Relaxed structures from a DFT study of trisilylamine adsorbed on bare β-Ga2O3(010)

They can include metastable forms and reference structures, such as a clean host or a free molecule. Learned potentials proposed many of the starting structures, and made any amorphous part.

A slab (Ga48H9NO72Si3), relaxed in r2SCAN+rVV10 with the first 40 atoms held:
133
Lattice="11.595 0 0 -2.9132 11.8541 0 0 0 29" pbc="T T F"
O 1.456 0.069 5.014
O 7.253 0.069 5.014
O 1.499 3.641 5.036
O 7.296 3.641 5.036
O 4.134 3.983 5
O 9.931 3.983 5
O -1.263 7.878 5.001
O 4.535 7.878 5.001
O 1.372 8.219 5.035
O 7.17 8.219 5.035
O 1.415 11.791 5.014
O 7.213 11.791 5.014
Ga 1.415 1.8 5.404
Ga 7.213 1.8 5.404
Ga -0.049 4.481 5.366
Ga 5.748 4.481 5.366
Ga 2.92 7.38 5.366
Ga 8.718 7.38 5.366
Ga 1.456 10.06 5.404
Ga 7.253 10.06 5.404
Ga 4.34 0.983 6.488
Ga 10.137 0.983 6.488
Ga 3.006 4.064 6.47
Ga 8.803 4.064 6.47
Ga -0.135 7.796 6.471
Ga 5.663 7.796 6.471
Ga -1.469 10.877 6.488
Ga 4.329 10.877 6.488
O 0.099 5.854 6.574
O 5.896 5.854 6.574
O 2.772 6.006 6.574
O 8.57 6.006 6.574
O 0.068 2.008 6.723
O 5.866 2.008 6.723
O 2.818 2.07 6.684
O 8.616 2.07 6.684
O 0.053 9.79 6.684
O 5.85 9.79 6.684
O 2.803 9.852 6.723
O 8.6 9.852 6.723
O -1.332 7.757 8.049
O 1.485 0.009 8.089
O 4.288 0.014 8.092
O 7.278 0.01 8.077
O 10.093 0.04 8.122
O 1.572 3.881 8.149
O 7.364 3.888 8.14
O 4.171 4.087 8.106
O 9.993 4.072 8.06
O 4.502 7.783 8.063
O 1.295 7.964 8.094
O 7.111 7.966 8.128
Ga 1.322 1.926 8.227
Ga 7.134 1.92 8.234
Ga 0.025 4.913 8.191
Ga 5.8 4.92 8.215
Ga 8.65 6.902 8.209
Ga 2.869 6.955 8.167
Ga 1.522 9.953 8.218
Ga 7.33 9.967 8.232
Ga -0.157 7.802 9.531
Ga 4.294 1.018 9.621
Ga 8.847 4.003 9.57
Ga 5.702 7.824 9.557
O 0.075 9.769 9.595
Ga -1.475 10.799 9.575
Ga 4.343 10.801 9.551
Ga 10.122 1.049 9.652
O 5.872 1.942 9.683
O 2.772 2.091 9.667
O 8.555 2.082 9.666
Ga 3.037 4.069 9.664
O 0.039 5.893 9.723
O 8.609 5.889 9.734
O 2.81 5.963 9.681
O 5.926 9.831 9.656
O 2.74 9.928 9.689
O 8.494 9.98 9.715
O 0.158 1.916 9.757
O 5.832 5.899 9.757
O -1.411 7.891 11.03
O 4.403 8.043 11.011
O 10.087 3.85 11.129
O 1.318 8.043 11.069
O 7.11 8.006 11.112
O -1.444 11.735 11.148
O 1.263 11.819 11.1
O 4.493 11.827 11.096
Ga 1.507 1.843 11.183
Ga 2.884 7.022 11.199
Ga 1.468 9.96 11.204
O 10.096 0.192 11.324
Ga 6.881 1.855 11.275
O 7.264 3.762 11.317
O 1.573 3.855 11.292
O 4.173 4.052 11.256
Ga 0.022 4.923 11.329
Ga 8.639 6.921 11.322
Ga 7.343 10.014 11.299
Ga 5.778 4.959 11.4
Ga -0.086 7.725 12.367
Ga 5.678 7.793 12.389
Ga 4.261 10.599 12.428
Ga 10.305 1.543 12.546
Ga 8.758 4.121 12.499
Ga -1.548 10.515 12.538
O 2.857 1.678 12.618
Ga 2.924 4.435 12.683
O 0.007 9.567 12.704
O 8.454 9.818 12.738
Ga 4.556 0.531 12.849
O 6.019 1.565 12.838
O 8.631 5.868 12.776
O -0.044 5.998 12.781
O 5.76 6.077 12.824
O 2.82 6.229 12.76
O 5.735 9.641 12.757
O 2.543 10.415 12.794
O 0.466 1.747 12.932
O 8.963 2.458 13.233
Si 1.908 1.241 13.882
H -1.493 11.621 13.911
H 2.831 3.797 14.066
N 3.664 0.425 14.636
H 4.811 2.83 14.939
H 1.575 1.925 15.141
H 1.732 9.815 15.208
H -0.685 10.126 15.344
Si 0.644 10.749 15.545
Si 4.523 1.599 15.691
H 5.776 0.961 16.163
H 3.651 1.893 16.852
H 0.742 11.114 16.983

A slab (Ga48H9NO72Si3), relaxed in r2SCAN+rVV10 with the first 40 atoms held:
133
Lattice="11.595 0 0 -2.9132 11.8541 0 0 0 29" pbc="T T F"
O 1.456 0.069 5.014
O 7.253 0.069 5.014
O 1.499 3.641 5.036
O 7.296 3.641 5.036
O 4.134 3.983 5
O 9.931 3.983 5
O -1.263 7.878 5.001
O 4.535 7.878 5.001
O 1.372 8.219 5.035
O 7.17 8.219 5.035
O 1.415 11.791 5.014
O 7.213 11.791 5.014
Ga 1.415 1.8 5.404
Ga 7.213 1.8 5.404
Ga -0.049 4.481 5.366
Ga 5.748 4.481 5.366
Ga 2.92 7.38 5.366
Ga 8.718 7.38 5.366
Ga 1.456 10.06 5.404
Ga 7.253 10.06 5.404
Ga 4.34 0.983 6.488
Ga 10.137 0.983 6.488
Ga 3.006 4.064 6.47
Ga 8.803 4.064 6.47
Ga -0.135 7.796 6.471
Ga 5.663 7.796 6.471
Ga -1.469 10.877 6.488
Ga 4.329 10.877 6.488
O 0.099 5.854 6.574
O 5.896 5.854 6.574
O 2.772 6.006 6.574
O 8.57 6.006 6.574
O 0.068 2.008 6.723
O 5.866 2.008 6.723
O 2.818 2.07 6.684
O 8.616 2.07 6.684
O 0.053 9.79 6.684
O 5.85 9.79 6.684
O 2.803 9.852 6.723
O 8.6 9.852 6.723
O -1.332 7.757 8.049
O 1.485 0.009 8.089
O 4.288 0.014 8.092
O 7.277 0.01 8.077
O 10.093 0.04 8.122
O 1.572 3.881 8.149
O 7.364 3.888 8.14
O 4.171 4.087 8.106
O 9.993 4.073 8.06
O 4.502 7.783 8.063
O 1.296 7.964 8.094
O 7.111 7.966 8.128
Ga 1.322 1.926 8.227
Ga 7.134 1.921 8.234
Ga 0.025 4.913 8.191
Ga 5.8 4.92 8.214
Ga 8.65 6.902 8.209
Ga 2.869 6.955 8.167
Ga 1.522 9.953 8.218
Ga 7.33 9.967 8.232
Ga -0.156 7.802 9.531
Ga 4.294 1.018 9.621
Ga 8.847 4.003 9.571
Ga 5.702 7.825 9.556
O 0.075 9.769 9.595
Ga -1.475 10.799 9.576
Ga 4.343 10.8 9.55
Ga 10.122 1.049 9.652
O 5.872 1.943 9.683
O 2.772 2.091 9.666
O 8.555 2.082 9.666
Ga 3.037 4.069 9.664
O 0.04 5.893 9.723
O 8.609 5.89 9.734
O 2.81 5.964 9.681
O 5.926 9.831 9.656
O 2.74 9.927 9.689
O 8.494 9.98 9.715
O 0.158 1.915 9.758
O 5.832 5.9 9.756
O -1.411 7.892 11.03
O 4.404 8.043 11.01
O 10.088 3.85 11.13
O 1.318 8.043 11.069
O 7.11 8.007 11.112
O -1.444 11.735 11.149
O 1.264 11.819 11.1
O 4.493 11.828 11.095
Ga 1.508 1.843 11.182
Ga 2.884 7.023 11.199
Ga 1.468 9.96 11.204
O 10.096 0.192 11.324
Ga 6.882 1.855 11.274
O 7.265 3.762 11.317
O 1.574 3.855 11.291
O 4.174 4.052 11.256
Ga 0.023 4.923 11.329
Ga 8.639 6.921 11.322
Ga 7.344 10.014 11.3
Ga 5.778 4.959 11.4
Ga -0.086 7.725 12.368
Ga 5.678 7.794 12.389
Ga 4.262 10.6 12.428
Ga 10.306 1.544 12.546
Ga 8.758 4.122 12.499
Ga -1.547 10.515 12.538
O 2.858 1.678 12.617
Ga 2.925 4.435 12.682
O 0.008 9.567 12.704
O 8.455 9.818 12.739
Ga 4.557 0.531 12.848
O 6.021 1.564 12.838
O 8.632 5.869 12.777
O -0.043 5.998 12.78
O 5.762 6.078 12.823
O 2.822 6.229 12.76
O 5.735 9.642 12.756
O 2.544 10.415 12.794
O 0.467 1.747 12.932
O 8.965 2.459 13.235
Si 1.909 1.242 13.882
H -1.493 11.622 13.91
H 2.832 3.796 14.065
N 3.664 0.425 14.635
H 4.811 2.829 14.94
H 1.577 1.926 15.141
H 1.738 9.819 15.214
H -0.681 10.121 15.337
Si 0.645 10.749 15.544
Si 4.523 1.597 15.692
H 5.776 0.96 16.164
H 3.649 1.891 16.851
H 0.734 11.116 16.982

A slab (Ga48H9NO72Si3), relaxed in r2SCAN+rVV10 with the first 40 atoms held:
133
Lattice="11.595 0 0 -2.9132 11.8541 0 0 0 29" pbc="T T F"
O 1.456 0.069 5.014
O 7.253 0.069 5.014
O 1.499 3.641 5.036
O 7.296 3.641 5.036
O 4.134 3.983 5
O 9.931 3.983 5
O -1.263 7.878 5.001
O 4.535 7.878 5.001
O 1.372 8.219 5.035
O 7.17 8.219 5.035
O 1.415 11.791 5.014
O 7.213 11.791 5.014
Ga 1.415 1.8 5.404
Ga 7.213 1.8 5.404
Ga -0.049 4.481 5.366
Ga 5.748 4.481 5.366
Ga 2.92 7.38 5.366
Ga 8.718 7.38 5.366
Ga 1.456 10.06 5.404
Ga 7.253 10.06 5.404
Ga 4.34 0.983 6.488
Ga 10.137 0.983 6.488
Ga 3.006 4.064 6.47
Ga 8.803 4.064 6.47
Ga -0.135 7.796 6.471
Ga 5.663 7.796 6.471
Ga -1.469 10.877 6.488
Ga 4.329 10.877 6.488
O 0.099 5.854 6.574
O 5.896 5.854 6.574
O 2.772 6.006 6.574
O 8.57 6.006 6.574
O 0.068 2.008 6.723
O 5.866 2.008 6.723
O 2.818 2.07 6.684
O 8.616 2.07 6.684
O 0.053 9.79 6.684
O 5.85 9.79 6.684
O 2.803 9.852 6.723
O 8.6 9.852 6.723
O 4.192 4.068 8.046
O 10.004 4.065 8.04
O 4.485 7.788 8.048
O 4.301 0.025 8.118
O 10.082 0.011 8.092
O 1.565 3.877 8.113
O 7.363 3.873 8.138
O -1.323 7.781 8.059
O 1.3 7.982 8.116
O 7.112 7.985 8.128
O -1.42 11.849 8.092
O 4.375 11.845 8.111
Ga 1.334 1.901 8.243
Ga 7.109 1.895 8.236
Ga 0.026 4.928 8.191
Ga 5.805 4.917 8.193
Ga 8.655 6.934 8.2
Ga 2.859 6.955 8.186
Ga 1.538 9.968 8.244
Ga 7.347 9.958 8.248
Ga 3.004 4.025 9.532
Ga 8.836 4.023 9.511
Ga -0.138 7.835 9.546
Ga 5.663 7.837 9.537
Ga 10.118 1.021 9.603
Ga -1.439 10.849 9.61
Ga 4.35 10.828 9.634
Ga 4.302 1.01 9.674
O 0.145 1.856 9.735
O 5.92 1.879 9.743
O 2.761 2.055 9.659
O 8.553 2.071 9.673
O 0.009 5.924 9.711
O 2.814 5.931 9.681
O 5.873 5.937 9.693
O 8.621 5.913 9.715
O 0.1 9.788 9.661
O 5.907 9.801 9.673
O 2.749 9.951 9.716
O 8.534 9.998 9.74
O 4.268 3.987 11.024
O 4.413 7.882 11.036
O 1.499 3.873 11.079
O 10.027 3.918 11.059
O -1.397 7.928 11.086
O 1.368 7.969 11.111
O 7.171 8 11.129
O 4.285 0.003 11.228
O 10.006 0.058 11.195
Ga 7.097 1.873 11.246
O 7.203 3.815 11.23
O -1.333 11.773 11.244
O 4.413 11.831 11.226
Ga 1.32 1.885 11.331
Ga -0.021 4.929 11.306
Ga 5.757 5.018 11.314
Ga 2.888 6.873 11.299
Ga 8.675 6.896 11.322
Ga 1.636 9.933 11.32
Ga 7.358 9.979 11.325
Ga 2.938 4.095 12.341
Ga 8.696 4.105 12.368
Ga -0.035 7.693 12.387
Ga 5.721 7.78 12.377
Ga -1.464 10.364 12.424
Ga 10.154 1.345 12.482
O 2.838 2.278 12.632
Ga 4.336 10.639 12.63
O 8.57 2.233 12.738
O 5.844 9.607 12.735
Ga 4.047 0.911 12.822
O 0.137 2.005 12.764
O 2.867 5.823 12.774
O 8.658 5.829 12.787
O -0.022 5.966 12.786
O 5.794 6.05 12.801
O 0.064 9.509 12.799
O 2.769 9.849 12.771
O 8.49 9.954 12.81
O 5.87 1.68 12.942
H 9.976 0.052 13.875
H 3.719 0.042 14.044
Si 6.54 1.426 14.416
N 4.447 11.658 14.46
H 7.444 2.468 14.925
Si 6.133 11.649 15.025
H 4.027 9.128 15.189
H 5.435 1.275 15.392
H 2.072 10.646 15.374
Si 3.521 10.475 15.514
H 6.475 10.326 15.572
H 9.251 0.882 16.004
H 3.955 10.833 16.893
